Relaxed point defects in Ag4HgGe2S7 (Cc)

Each is one defect in a periodic cell, named by the atoms that it adds and removes. Nearby atoms may have rearranged, and its site needn't be the most stable one. Unless it was free, the lattice is the bulk crystal's, which may come from another functional.

One S vacancy (Ag24Ge12Hg6S41, charge +2), relaxed in r2SCAN:
83
Lattice="-0.5418 0 10.571 8.8105 -10.2268 0.0219 8.8105 10.2268 0.0219" pbc="T T T"
S 11.654 -5.76 0.326
S 2.828 -2.366 0.258
S 11.675 1.137 0.275
Ag 3.905 2.126 0.44
Ag 12.521 -1.216 0.707
Ag 12.543 5.513 0.693
S 6.831 -1.26 1.108
S 15.664 2.112 1.083
S 6.808 5.563 1.104
S 10.613 -2.593 1.638
S 1.928 0.879 1.581
S 10.594 4.282 1.748
Hg 7.403 8.017 1.799
Hg 7.455 -5.747 1.884
Hg 7.576 1.119 1.908
Ge 11.117 -4.666 2.15
Ge 2.314 -1.248 2.059
Ge 11.188 2.203 2.123
S 5.453 2.429 2.462
S 5.417 -4.382 2.587
S 14.179 -0.941 2.605
Ge 5.979 -2.257 2.901
Ge 14.828 1.172 2.92
Ge 5.982 4.571 2.914
S 9.452 8.028 3.245
S 9.635 1.051 3.265
S 9.484 -5.622 3.36
S 12.963 2.3 3.64
Ag 9.893 -8.285 3.688
S 12.899 -4.593 3.675
S 4.039 -1.261 3.653
Ag 9.616 5.472 3.739
Ag 9.894 -1.681 3.802
Ag 4.068 1.194 4.139
S 7.518 -8.743 4.503
S 7.448 -1.755 4.517
Ag 13.367 -2.263 4.71
S 7.34 4.705 4.66
Ag 4.603 -5.593 4.751
Ag 8.937 2.843 4.858
Ag 8.523 -3.995 5.192
Ag 8.477 9.494 5.16
S 11.318 5.69 5.619
S 11.41 -1.041 5.67
S 2.619 2.402 5.659
Ag 3.421 -2.204 5.949
Ag 12.299 1.358 5.892
Ag 12.193 -5.415 5.967
S 6.537 -5.533 6.349
S 15.286 -2.13 6.349
S 1.494 -0.866 6.885
S 10.294 2.533 6.936
Hg 7.186 -7.956 7.041
S 10.281 -4.19 7.02
Hg 7.39 -1.826 7.128
Hg 7.303 5.857 7.156
Ge 1.947 1.22 7.368
Ge 10.829 4.601 7.448
Ge 10.892 -2.127 7.491
S 5.096 -2.509 7.817
S 13.938 0.974 7.816
S 5.088 4.432 7.854
Ge 5.655 -4.655 8.194
Ge 14.525 -1.132 8.205
S 9.193 -7.948 8.565
S 9.195 -1.11 8.604
S 9.215 5.585 8.674
S 3.806 0.925 8.83
S 12.643 -2.194 9.002
Ag 9.472 1.526 9.022
S 12.599 4.502 8.977
Ag 9.473 8.285 8.973
Ag 9.435 -5.29 9.076
Ge 5.232 2.648 9.066
S 7.175 8.807 9.819
S 7.092 -4.864 9.864
S 7.124 1.935 9.863
Ag 13.159 -4.534 10.035
Ag 4.429 -1.392 10.049
Ag 13.248 2.17 10.004
Ag 8.313 -9.478 10.457
Ag 8.214 -2.697 10.489
Ag 8.232 4.09 10.589

One S vacancy (Ag24Ge12Hg6S41, charge -2), loosely relaxed in r2SCAN:
83
Lattice="-0.5418 0 10.571 8.8105 -10.2268 0.0219 8.8105 10.2268 0.0219" pbc="T T T"
S 11.679 1.134 0.233
S 2.811 -2.33 0.314
S 11.668 -5.674 0.371
Ag 12.546 5.533 0.58
Ag 12.407 -1.26 0.74
Ag 3.695 2.22 0.792
S 6.757 -1.339 1.045
S 15.634 2.101 1.116
S 6.801 5.541 1.122
Hg 7.667 1.058 1.525
S 10.639 4.274 1.726
S 10.486 -2.55 1.757
S 1.778 0.82 1.765
Hg 7.493 -5.7 1.877
Hg 7.361 7.938 1.871
Ge 11.174 2.171 2.087
Ge 11.097 -4.612 2.191
Ge 2.319 -1.273 2.161
S 5.374 -4.445 2.474
S 5.521 2.402 2.54
S 14.144 -0.967 2.648
Ge 5.999 -2.327 2.869
Ge 14.811 1.141 2.943
Ge 5.993 4.528 2.941
S 9.537 1.114 3.204
S 9.516 -5.732 3.337
S 9.434 7.979 3.312
S 12.907 -4.579 3.694
S 4.043 -1.352 3.716
S 12.929 2.254 3.665
Ag 9.705 5.429 3.737
Ag 9.533 -1.588 3.915
Ag 9.942 -8.356 3.968
Ag 4.354 1.099 4.383
S 7.466 -8.785 4.56
S 7.377 4.836 4.644
Ag 4.679 -5.596 4.679
S 7.235 -2.198 4.656
Ag 13.465 -2.32 4.867
Ag 8.788 2.814 4.986
Ag 8.522 -4.273 5.269
Ag 8.514 9.493 5.258
S 11.374 -1.151 5.596
Hg 6.977 0.631 5.597
S 11.417 5.707 5.617
S 2.754 2.339 5.798
Ag 12.184 1.232 5.909
Ag 12.392 -5.378 6.029
Ag 3.604 -2.256 6.235
S 6.52 -5.618 6.395
S 15.372 -2.22 6.48
S 1.573 -0.873 6.932
S 10.356 -4.257 6.998
S 10.291 2.536 6.987
Hg 7.188 -7.983 7.171
Ge 10.89 4.605 7.428
Hg 7.12 5.534 7.417
Ge 10.734 -2.13 7.468
Ge 2.122 1.163 7.563
S 5.472 -2.397 7.83
S 13.914 0.933 7.81
Ge 5.663 2.078 7.986
S 5.045 4.393 7.976
Ge 5.74 -4.519 8.196
Ge 14.487 -1.185 8.235
S 8.984 -1.231 8.383
S 9.231 -7.999 8.614
S 9.313 5.715 8.591
Ag 9.324 1.189 8.918
S 12.671 4.541 8.929
S 12.573 -2.174 9
Ag 9.449 8.373 9.032
Ag 9.487 -5.302 9.057
S 3.744 1.115 9.144
Ag 4.354 -1.369 9.819
S 7.157 2.126 9.819
S 7.154 -4.938 9.872
S 7.125 8.797 9.888
Ag 13.25 2.198 9.982
Ag 13.156 -4.484 10.063
Ag 8.266 -2.658 10.335
Ag 8.301 -9.491 10.493
Ag 8.337 4.221 10.474

One S vacancy (Ag24Ge12Hg6S41, charge +1, atomic moments summing to 0.7 μB), loosely relaxed in r2SCAN:
83
Lattice="-0.5418 0 10.571 8.8105 -10.2268 0.0219 8.8105 10.2268 0.0219" pbc="T T T"
S 2.804 -2.374 0.305
S 11.696 1.119 0.319
S 11.652 -5.757 0.354
Ag 3.808 2.062 0.617
Ag 12.539 -1.24 0.749
Ag 12.582 5.519 0.675
S 6.782 5.505 1.038
S 6.798 -1.243 1.1
S 15.661 2.114 1.091
S 10.583 -2.563 1.64
S 1.84 0.849 1.639
Hg 7.726 1.238 1.558
S 10.626 4.288 1.722
Hg 7.39 7.92 1.762
Hg 7.475 -5.738 1.859
Ge 2.288 -1.261 2.106
Ge 11.174 2.21 2.148
Ge 11.113 -4.631 2.15
S 5.537 2.376 2.526
S 5.431 -4.376 2.581
S 14.211 -0.967 2.634
Ge 5.969 -2.24 2.889
Ge 14.827 1.156 2.921
Ge 5.988 4.533 2.887
S 9.547 1.116 3.247
S 9.414 8.012 3.271
S 9.486 -5.605 3.358
S 12.92 -4.566 3.633
S 4.033 -1.258 3.677
S 12.958 2.281 3.654
Ag 9.649 5.497 3.68
Ag 9.908 -8.281 3.763
Ag 9.828 -1.574 3.773
Ag 4.13 1.202 4.218
S 7.513 -8.746 4.503
S 7.421 -1.743 4.529
S 7.346 4.831 4.608
Ag 4.619 -5.608 4.722
Ag 13.455 -2.301 4.78
Ag 8.804 2.893 4.845
Ag 8.493 -3.988 5.192
Ag 8.45 9.487 5.189
S 11.436 -1.079 5.63
S 11.34 5.679 5.589
S 2.627 2.41 5.691
Ag 12.17 -5.368 5.9
Ag 12.289 1.32 5.911
Ag 3.392 -2.208 5.98
S 6.538 -5.552 6.346
S 15.36 -2.204 6.405
S 1.478 -0.851 6.889
S 10.269 2.548 6.864
Hg 7.239 -7.988 7.043
S 10.261 -4.19 7.016
Hg 7.348 -1.817 7.149
Hg 7.192 5.657 7.332
Ge 2.027 1.206 7.429
Ge 10.834 4.602 7.415
Ge 10.888 -2.13 7.466
S 5.081 4.375 7.719
S 5.071 -2.529 7.849
S 13.966 0.963 7.812
Ge 5.666 -4.671 8.192
Ge 14.539 -1.156 8.188
S 9.216 -7.961 8.576
S 9.197 -1.113 8.581
S 9.273 5.628 8.658
S 3.846 0.947 8.816
S 12.629 -2.175 9
Ag 9.585 1.513 8.989
S 12.609 4.484 8.956
Ag 9.489 8.309 8.989
Ag 9.466 -5.322 9.076
Ge 5.12 2.851 9.394
S 7.181 1.933 9.698
S 7.17 8.806 9.829
S 7.116 -4.873 9.853
Ag 13.122 -4.547 9.916
Ag 13.255 2.154 9.996
Ag 4.356 -1.285 10.058
Ag 8.298 -9.474 10.445
Ag 8.167 -2.673 10.506
Ag 8.284 4.061 10.54

One S vacancy (Ag24Ge12Hg6S41, charge -1, atomic moments summing to 0.7 μB), loosely relaxed in r2SCAN:
83
Lattice="-0.5418 0 10.571 8.8105 -10.2268 0.0219 8.8105 10.2268 0.0219" pbc="T T T"
S 2.827 -2.353 0.32
S 11.663 1.11 0.268
S 11.658 -5.716 0.373
Ag 12.577 5.503 0.641
Ag 12.449 -1.288 0.688
Ag 3.687 2.15 0.743
S 6.749 -1.349 1.042
S 15.633 2.103 1.106
S 6.803 5.526 1.108
Hg 7.615 0.987 1.645
S 10.527 -2.566 1.739
S 1.763 0.81 1.721
S 10.642 4.257 1.731
Hg 7.498 -5.721 1.868
Hg 7.378 7.95 1.866
Ge 2.288 -1.286 2.147
Ge 11.17 2.158 2.117
Ge 11.097 -4.636 2.19
S 5.519 2.373 2.51
S 5.412 -4.413 2.55
S 14.15 -0.974 2.622
Ge 6.019 -2.287 2.914
Ge 14.82 1.135 2.94
Ge 6.006 4.508 2.924
S 9.55 1.069 3.239
S 9.435 7.927 3.301
S 9.5 -5.686 3.372
S 12.926 -4.611 3.67
S 4.034 -1.341 3.688
S 12.939 2.238 3.667
Ag 9.688 5.332 3.783
Ag 9.917 -8.365 3.915
Ag 9.596 -1.675 3.899
Ag 4.293 1.1 4.297
S 7.466 -8.78 4.56
S 7.371 4.763 4.649
Ag 4.659 -5.641 4.715
S 7.259 -1.949 4.689
Ag 13.442 -2.316 4.819
Ag 8.777 2.737 4.968
Ag 8.47 -4.1 5.243
Ag 8.555 9.505 5.174
S 11.385 -1.132 5.599
S 11.4 5.695 5.622
S 2.745 2.351 5.744
Hg 6.815 0.793 5.905
Ag 12.24 1.237 5.929
Ag 12.331 -5.373 6.005
Ag 3.585 -2.26 6.208
S 6.538 -5.566 6.378
S 15.379 -2.181 6.42
S 1.565 -0.869 6.903
S 10.321 -4.248 6.984
S 10.302 2.522 6.98
Hg 7.179 -7.919 7.168
Hg 7.135 5.666 7.336
Ge 10.88 4.597 7.446
Ge 10.747 -2.128 7.461
Ge 2.091 1.181 7.495
S 5.445 -2.402 7.832
S 13.943 0.935 7.838
S 5.076 4.384 7.931
Ge 5.689 2.171 8.135
Ge 5.741 -4.518 8.203
Ge 14.501 -1.191 8.222
S 9.03 -1.209 8.42
S 9.237 -7.991 8.601
S 9.284 5.678 8.602
Ag 9.361 1.247 8.932
S 12.663 4.538 8.946
S 12.605 -2.227 8.978
Ag 9.496 8.375 9.025
Ag 9.489 -5.295 9.057
S 3.784 1.119 9.064
Ag 4.34 -1.353 9.843
S 7.154 -4.932 9.878
S 7.161 2.091 9.853
S 7.151 8.763 9.855
Ag 13.212 2.193 10.006
Ag 13.141 -4.509 10.064
Ag 8.3 -2.688 10.346
Ag 8.281 -9.512 10.465
Ag 8.314 4.216 10.508

One Ag vacancy (Ag23Ge12Hg6S42, charge -1), loosely relaxed in r2SCAN:
83
Lattice="-0.5418 0 10.571 8.8105 -10.2268 0.0219 8.8105 10.2268 0.0219" pbc="T T T"
S 2.87 -2.322 0.311
S 11.666 1.094 0.315
S 11.695 -5.933 0.469
Ag 12.534 -1.296 0.648
Ag 12.527 5.523 0.655
S 6.794 -1.232 1.089
S 15.627 2.147 1.081
S 6.765 5.561 1.075
S 1.98 0.916 1.589
S 10.569 4.256 1.65
S 10.601 -2.585 1.669
Hg 7.476 -5.675 1.854
Hg 7.305 1.216 1.915
Hg 7.448 7.925 1.856
Ge 11.136 -4.671 2.139
Ge 2.321 -1.164 2.096
Ge 11.096 2.178 2.129
S 5.254 2.52 2.444
S 5.386 -4.374 2.539
S 14.194 -0.947 2.571
Ge 5.961 -2.241 2.892
Ge 14.792 1.177 2.901
Ge 5.948 4.567 2.911
S 9.488 -5.651 3.335
S 9.457 1.138 3.259
S 9.508 8.001 3.28
Ag 9.758 -8.374 3.643
S 12.891 2.258 3.649
S 12.902 -4.523 3.699
Ag 9.737 -1.523 3.748
S 4.095 -1.158 3.666
Ag 9.767 5.329 3.737
S 7.42 -8.748 4.537
S 7.423 4.879 4.549
S 7.404 -1.986 4.56
Ag 4.662 1.257 4.615
Ag 4.637 -5.637 4.705
Ag 13.455 -2.205 4.753
Ag 8.53 2.688 5.148
Ag 8.523 -4.152 5.204
Ag 8.526 9.526 5.153
S 2.563 2.294 5.541
S 11.376 -1.107 5.622
S 11.396 5.72 5.615
Ag 12.223 -5.552 5.933
Ag 3.454 -2.121 5.927
Ag 12.259 1.28 5.919
S 6.534 1.289 6.325
S 6.529 -5.572 6.363
S 15.362 -2.136 6.398
S 1.503 -0.85 6.931
S 10.301 -4.277 7.015
S 10.321 2.553 6.959
Hg 7.157 -1.097 7.132
Hg 7.22 -7.976 7.16
Hg 7.165 5.659 7.15
Ge 10.844 -2.197 7.447
Ge 2.105 1.219 7.393
Ge 10.854 4.629 7.432
S 13.92 0.965 7.835
S 5.093 4.368 7.828
S 5.116 -2.452 7.854
Ge 5.727 -4.574 8.183
Ge 14.525 -1.153 8.211
Ge 5.651 2.224 8.159
S 9.263 -7.968 8.553
S 9.213 -1.148 8.587
S 9.226 5.664 8.588
S 12.646 -2.275 8.957
S 3.787 1.204 8.974
S 12.642 4.563 8.954
Ag 9.452 1.528 9.051
Ag 9.482 8.354 9.066
Ag 9.626 -5.309 9.19
S 7.186 -4.863 9.827
S 7.101 1.939 9.816
S 7.148 8.854 9.864
Ag 13.055 -4.666 10.047
Ag 4.338 -1.099 9.992
Ag 13.182 2.227 10.01
Ag 8.192 4.121 10.448
Ag 8.388 -9.474 10.51
Ag 8.222 -2.659 10.482

One Hg vacancy (Ag24Ge12Hg5S42, charge -2), relaxed in r2SCAN:
83
Lattice="-0.5418 0 10.571 8.8105 -10.2268 0.0219 8.8105 10.2268 0.0219" pbc="T T T"
S 2.877 -2.306 0.289
S 11.665 1.119 0.306
S 11.678 -5.773 0.354
Ag 12.477 -1.256 0.66
Ag 12.538 5.532 0.668
Ag 3.94 2.121 0.755
S 15.644 2.146 1.108
S 6.788 5.552 1.087
S 6.833 -1.097 1.164
S 1.855 0.857 1.612
S 10.574 -2.569 1.685
S 10.611 4.246 1.651
Hg 7.422 -5.641 1.859
Hg 7.413 7.881 1.907
Ge 11.136 -4.635 2.148
Ge 2.352 -1.224 2.121
Ge 11.035 2.132 2.164
S 5.712 2.38 2.5
S 5.373 -4.344 2.561
S 14.192 -0.945 2.571
Ge 6.026 -2.197 2.848
Ge 14.784 1.182 2.929
Ge 5.98 4.486 2.898
S 9.367 1.204 3.169
S 9.499 -5.693 3.277
S 9.516 7.971 3.283
Ag 9.668 -1.275 3.641
Ag 9.783 -8.355 3.713
S 12.915 -4.56 3.656
S 4.1 -1.176 3.666
S 12.918 2.266 3.665
Ag 9.759 5.268 3.724
Ag 4.661 1.32 4.518
S 7.449 -8.793 4.553
S 7.431 -2.07 4.577
S 7.422 4.91 4.557
Ag 4.627 -5.634 4.71
Ag 13.42 -2.216 4.739
Ag 8.565 2.668 5.068
Ag 8.559 -4.211 5.178
Ag 8.534 9.468 5.166
S 11.348 -1.115 5.602
S 2.59 2.28 5.579
S 11.365 5.688 5.635
Ag 12.268 -5.555 5.9
Ag 3.474 -2.169 5.926
Ag 12.186 1.287 5.903
S 6.509 1.294 6.304
S 6.523 -5.562 6.377
S 15.331 -2.151 6.39
S 1.51 -0.882 6.938
S 10.341 -4.289 6.98
S 10.27 2.527 7.02
Hg 7.156 -7.981 7.136
Hg 7.195 -1.068 7.057
Hg 7.186 5.632 7.115
Ge 10.826 -2.192 7.433
Ge 2.069 1.195 7.409
Ge 10.826 4.601 7.458
S 13.882 0.954 7.841
S 5.097 4.353 7.811
S 5.129 -2.431 7.854
Ge 5.709 -4.553 8.192
Ge 14.504 -1.162 8.205
Ge 5.759 2.235 8.176
S 9.22 -7.982 8.549
S 9.188 -1.192 8.594
S 9.199 5.641 8.615
S 3.824 1.171 8.914
S 12.625 -2.258 8.959
S 12.639 4.565 8.96
Ag 9.499 -5.323 9.077
Ag 9.315 1.558 9.147
Ag 9.449 8.318 9.058
S 7.163 -4.823 9.844
S 6.989 1.907 9.934
S 7.115 8.81 9.86
Ag 13.186 2.239 10.039
Ag 4.364 5.596 9.982
Ag 4.445 -1.155 10.084
Ag 8.296 -9.497 10.458
Ag 8.208 4.022 10.494
Ag 8.077 -2.545 10.576

One Hg vacancy (Ag24Ge12Hg5S42, charge -1, atomic moments summing to 0.8 μB), loosely relaxed in r2SCAN:
83
Lattice="-0.5418 0 10.571 8.8105 -10.2268 0.0219 8.8105 10.2268 0.0219" pbc="T T T"
Ag 8.572 -2.487 0.072
S 2.926 -2.299 0.309
S 11.677 1.124 0.269
S 11.718 -5.71 0.361
Ag 12.465 -1.254 0.651
Ag 3.973 2.199 0.742
Ag 12.495 5.526 0.699
S 15.646 2.161 1.113
S 6.809 5.557 1.106
S 6.808 -1.057 1.216
S 1.9 0.866 1.602
S 10.563 -2.535 1.715
S 10.582 4.243 1.66
Hg 7.429 -5.613 1.832
Hg 7.425 7.914 1.892
Ge 2.375 -1.213 2.137
Ge 11.072 2.135 2.123
Ge 11.141 -4.611 2.172
S 5.718 2.391 2.491
S 5.372 -4.351 2.567
S 14.189 -0.942 2.558
Ge 6 -2.204 2.877
Ge 14.791 1.18 2.924
Ge 5.984 4.508 2.912
S 9.299 1.212 3.005
S 9.498 -5.68 3.273
S 9.524 7.98 3.277
Ag 9.631 -1.155 3.632
Ag 9.798 -8.324 3.675
S 12.916 -4.571 3.693
S 4.1 -1.155 3.703
S 12.898 2.235 3.669
Ag 9.747 5.316 3.72
S 7.467 -8.79 4.536
Ag 4.69 1.396 4.511
S 7.446 -2.095 4.578
S 7.441 4.827 4.575
Ag 4.623 -5.64 4.703
Ag 13.432 -2.215 4.714
Ag 8.614 2.565 4.985
Ag 8.554 -4.234 5.21
Ag 8.533 9.461 5.187
S 11.339 -1.134 5.587
S 2.58 2.246 5.574
S 11.357 5.668 5.635
Ag 12.248 -5.604 5.922
Ag 3.446 -2.194 5.938
Ag 12.146 1.266 5.925
S 6.502 1.282 6.312
S 6.507 -5.57 6.382
S 15.328 -2.151 6.38
S 10.35 -4.3 6.987
Hg 7.177 -1.076 7.046
S 1.501 -0.894 6.97
S 10.227 2.51 7.009
Hg 7.159 -8.001 7.099
Hg 7.186 5.636 7.09
Ge 10.82 -2.197 7.437
Ge 2.06 1.186 7.424
Ge 10.818 4.584 7.458
S 13.888 0.951 7.835
S 5.107 4.354 7.811
S 5.12 -2.436 7.858
Ge 5.704 -4.558 8.2
Ge 14.507 -1.163 8.201
Ge 5.753 2.237 8.185
S 9.203 -8.003 8.556
S 9.165 -1.209 8.593
S 9.184 5.614 8.613
S 3.821 1.165 8.944
S 12.626 -2.259 8.956
S 12.625 4.566 8.97
Ag 9.503 -5.382 9.072
Ag 9.294 1.463 9.111
Ag 9.488 8.271 9.096
S 7.179 -4.79 9.841
S 7.133 8.804 9.848
S 6.992 1.921 9.942
Ag 13.21 2.251 10.031
Ag 4.429 5.616 9.957
Ag 4.494 -1.15 10.064
Ag 8.3 -9.506 10.489
Ag 8.175 4.054 10.52

One Ge vacancy (Ag24Ge11Hg6S42, charge -4), loosely relaxed in r2SCAN:
83
Lattice="-0.5418 0 10.571 8.8105 -10.2268 0.0219 8.8105 10.2268 0.0219" pbc="T T T"
Ag 8.544 -2.696 0.021
Ag 8.748 4.077 0.064
S 2.796 -2.299 0.27
S 11.732 1.143 0.347
S 11.622 -5.786 0.373
Ag 3.939 2.035 0.528
Ag 12.474 5.56 0.549
Ag 12.448 -1.3 0.669
S 6.707 5.529 0.972
S 6.694 -1.209 1.052
S 15.642 2.125 1.119
Hg 7.908 1.356 1.49
S 10.489 -2.531 1.705
S 1.845 0.863 1.661
Hg 7.467 -5.621 1.821
S 10.625 4.286 1.76
Hg 7.372 7.808 1.857
Ge 11.08 -4.614 2.127
Ge 2.278 -1.24 2.116
Ge 11.163 2.189 2.19
S 5.34 -4.413 2.447
S 5.475 2.405 2.526
S 14.153 -0.978 2.604
Ge 5.957 -2.27 2.823
Ge 5.964 4.51 2.838
Ge 14.797 1.134 2.916
S 9.48 -5.691 3.296
S 9.521 1.186 3.34
S 9.429 7.968 3.274
S 12.893 -4.5 3.556
S 4.018 -1.285 3.65
S 12.94 2.255 3.71
Ag 9.84 -8.43 3.836
Ag 9.492 -1.531 3.815
Ag 9.632 5.244 3.859
S 7.441 -8.81 4.532
S 7.258 5.056 4.534
S 7.194 -2.077 4.613
Ag 4.672 -5.545 4.664
Ag 4.57 1.012 4.682
Ag 13.435 -2.259 4.855
Ag 8.492 -4.153 5.144
Ag 8.372 2.826 5.17
Ag 8.382 9.389 5.249
S 11.302 -1.138 5.602
S 2.607 2.336 5.636
S 11.422 5.76 5.606
Ag 12.444 -5.378 5.835
Ag 12.186 1.225 5.943
S 6.536 1.415 6.111
Ag 3.612 -2.123 6.17
S 6.526 -5.581 6.361
S 15.344 -2.256 6.445
S 10.332 -4.293 6.893
S 1.509 -0.864 6.859
S 10.292 2.582 6.956
Hg 7.173 -7.987 7.119
Hg 7.7 -0.207 7.264
Ge 10.91 4.639 7.413
Ge 10.851 -2.234 7.455
Ge 2.151 1.176 7.472
S 5.01 4.267 7.72
S 13.897 0.934 7.828
Hg 7.169 5.091 7.803
S 5.365 -2.384 7.915
Ge 5.752 -4.499 8.17
Ge 14.519 -1.202 8.163
S 9.201 -8.026 8.539
S 9.359 5.714 8.628
S 9.275 -1.274 8.738
S 3.869 1.21 8.817
S 12.686 4.553 8.92
Ag 9.589 -5.413 8.954
S 12.62 -2.252 8.97
Ag 9.411 8.415 8.983
Ag 9.418 1.715 9.182
S 7.218 -4.975 9.789
S 7.036 2.016 9.797
Ag 4.295 5.366 9.792
S 15.9 -1.388 9.895
Ag 4.243 -0.983 9.912
Ag 13.259 2.224 9.977
Ag 8.343 -9.489 10.452

One Ge vacancy (Ag24Ge11Hg6S42, charge -3, atomic moments summing to 0.7 μB), loosely relaxed in r2SCAN:
83
Lattice="-0.5418 0 10.571 8.8105 -10.2268 0.0219 8.8105 10.2268 0.0219" pbc="T T T"
Ag 8.565 -2.701 0.03
Ag 8.756 4.073 0.055
S 11.65 -5.787 0.349
S 2.829 -2.292 0.288
S 11.745 1.151 0.358
Ag 3.878 2.007 0.535
Ag 12.451 -1.296 0.642
Ag 12.506 5.56 0.569
S 6.697 5.519 0.976
S 6.698 -1.22 1.055
S 15.639 2.127 1.124
Hg 7.86 1.303 1.486
S 10.514 -2.553 1.698
S 1.807 0.86 1.659
Hg 7.445 -5.632 1.824
S 10.643 4.291 1.754
Hg 7.391 7.822 1.867
Ge 11.105 -4.636 2.12
Ge 2.289 -1.229 2.126
Ge 11.165 2.196 2.2
S 5.352 -4.38 2.485
S 5.468 2.377 2.529
S 14.151 -0.986 2.58
Ge 5.954 4.496 2.843
Ge 5.965 -2.236 2.859
Ge 14.789 1.126 2.917
S 9.476 -5.677 3.282
S 9.526 1.168 3.339
S 9.45 7.95 3.277
S 12.887 -4.549 3.601
S 4.026 -1.242 3.676
S 12.939 2.255 3.712
Ag 9.758 -8.396 3.796
Ag 9.531 -1.583 3.812
Ag 9.649 5.243 3.852
S 7.278 5.021 4.522
S 7.415 -8.862 4.553
S 7.219 -2.005 4.639
Ag 4.675 -5.561 4.663
Ag 4.585 1.089 4.724
Ag 13.452 -2.252 4.823
Ag 8.489 -4.109 5.124
Ag 8.453 2.807 5.114
Ag 8.381 9.341 5.242
S 11.314 -1.143 5.602
S 2.54 2.29 5.608
S 11.421 5.744 5.599
Ag 12.331 -5.526 5.88
Ag 12.189 1.23 5.943
S 6.534 1.553 6.143
Ag 3.579 -2.141 6.154
S 6.536 -5.547 6.346
S 6.53 7.921 6.421
S 10.321 -4.307 6.906
S 1.488 -0.877 6.874
S 10.304 2.579 6.968
Hg 7.136 -7.946 7.106
Hg 7.695 -0.091 7.349
Ge 10.843 -2.239 7.444
Ge 10.931 4.635 7.417
Ge 2.107 1.166 7.481
S 5.029 4.225 7.714
Hg 7.225 5.05 7.734
S 13.893 0.915 7.829
S 5.364 -2.359 7.887
Ge 5.756 -4.473 8.161
Ge 14.534 -1.216 8.151
S 9.165 -8.015 8.531
S 9.369 5.712 8.62
S 9.275 -1.274 8.731
S 3.847 1.222 8.808
S 12.703 4.564 8.921
Ag 9.548 -5.409 8.984
S 12.627 -2.281 8.959
Ag 9.438 8.439 9.033
Ag 9.456 1.759 9.203
Ag 4.308 5.468 9.746
S 7.196 -4.953 9.798
S 7.061 2.018 9.758
Ag 4.257 -0.985 9.893
S 7.093 8.817 9.87
Ag 13.266 2.239 9.974
Ag 8.319 -9.499 10.434

One interstitial S atom (Ag24Ge12Hg6S43, charge -2), loosely relaxed in r2SCAN:
85
Lattice="-0.5418 0 10.571 8.8105 -10.2268 0.0219 8.8105 10.2268 0.0219" pbc="T T T"
Ag 8.811 4.13 0.025
S 11.846 1.202 0.192
S 11.578 -5.672 0.272
S 2.823 -2.327 0.265
Ag 3.631 2.127 0.42
Ag 12.584 5.564 0.638
Ag 12.54 -1.172 0.76
S 6.963 -8.093 1.011
S 6.79 5.497 1.011
S 6.717 -1.33 1.067
S 10.583 -2.538 1.609
S 1.78 0.817 1.607
S 10.763 4.237 1.705
Hg 7.503 -5.75 1.905
Hg 7.003 0.869 2.033
Hg 7.315 7.753 1.997
Ge 2.284 -1.255 2.097
Ge 11.396 2.144 2.134
Ge 11.211 -4.578 2.153
S 5.416 -4.406 2.57
S 4.696 2.636 2.626
S 14.224 -0.906 2.662
Ge 6.279 4.208 2.846
Ge 5.949 -2.297 2.936
Ge 14.971 1.179 2.899
S 8.031 2.78 2.961
S 9.542 -5.6 3.31
S 9.51 7.913 3.28
S 12.966 -4.44 3.542
S 10.271 0.925 3.491
S 13.258 2.466 3.565
Ag 9.964 -8.196 3.681
S 4.057 -1.226 3.66
Ag 9.828 -1.591 3.759
Ag 9.658 5.158 3.763
S 7.659 -8.848 4.5
S 7.437 -1.937 4.538
S 7.256 5.461 4.527
Ag 4.725 1.105 4.609
Ag 4.677 -5.492 4.831
Ag 13.38 -2.318 4.815
Ag 8.621 -4.07 5.187
Ag 8.428 9.29 5.203
Ag 8.355 3.076 5.503
Ag 11.977 1.412 5.614
S 2.68 2.319 5.605
S 11.339 5.691 5.62
Ag 12.242 -5.405 5.728
S 11.381 -1.134 5.721
Ag 3.382 -2.15 5.949
S 6.516 1.314 6.329
S 6.622 -5.538 6.384
S 15.296 -2.2 6.453
Hg 7.113 -8.093 7
S 10.33 -4.297 7.04
S 1.464 -0.863 6.964
Hg 7.255 -1.043 7.104
S 10.24 2.59 7.056
Hg 7.257 5.509 7.144
Ge 2.004 1.231 7.355
Ge 10.869 -2.221 7.526
Ge 10.836 4.661 7.487
S 13.812 0.943 7.67
S 5.044 4.38 7.747
S 5.153 -2.405 7.76
Ge 5.716 -4.533 8.138
Ge 5.658 2.277 8.149
Ge 14.475 -1.138 8.205
S 9.159 -7.953 8.484
S 9.231 -1.097 8.609
S 9.225 5.696 8.663
S 3.792 1.109 8.862
S 12.663 4.592 8.933
S 12.628 -2.252 9.044
Ag 9.321 -5.295 9.084
Ag 9.321 8.384 9.087
Ag 9.352 1.653 9.253
S 7.033 -4.753 9.897
S 15.819 -1.357 9.941
Ag 4.328 -1.237 9.911
S 6.975 2.007 9.88
Ag 13.403 2.203 9.88
Ag 4.341 5.564 9.962
Ag 8.315 -9.491 10.352
Ag 8.322 -2.677 10.377
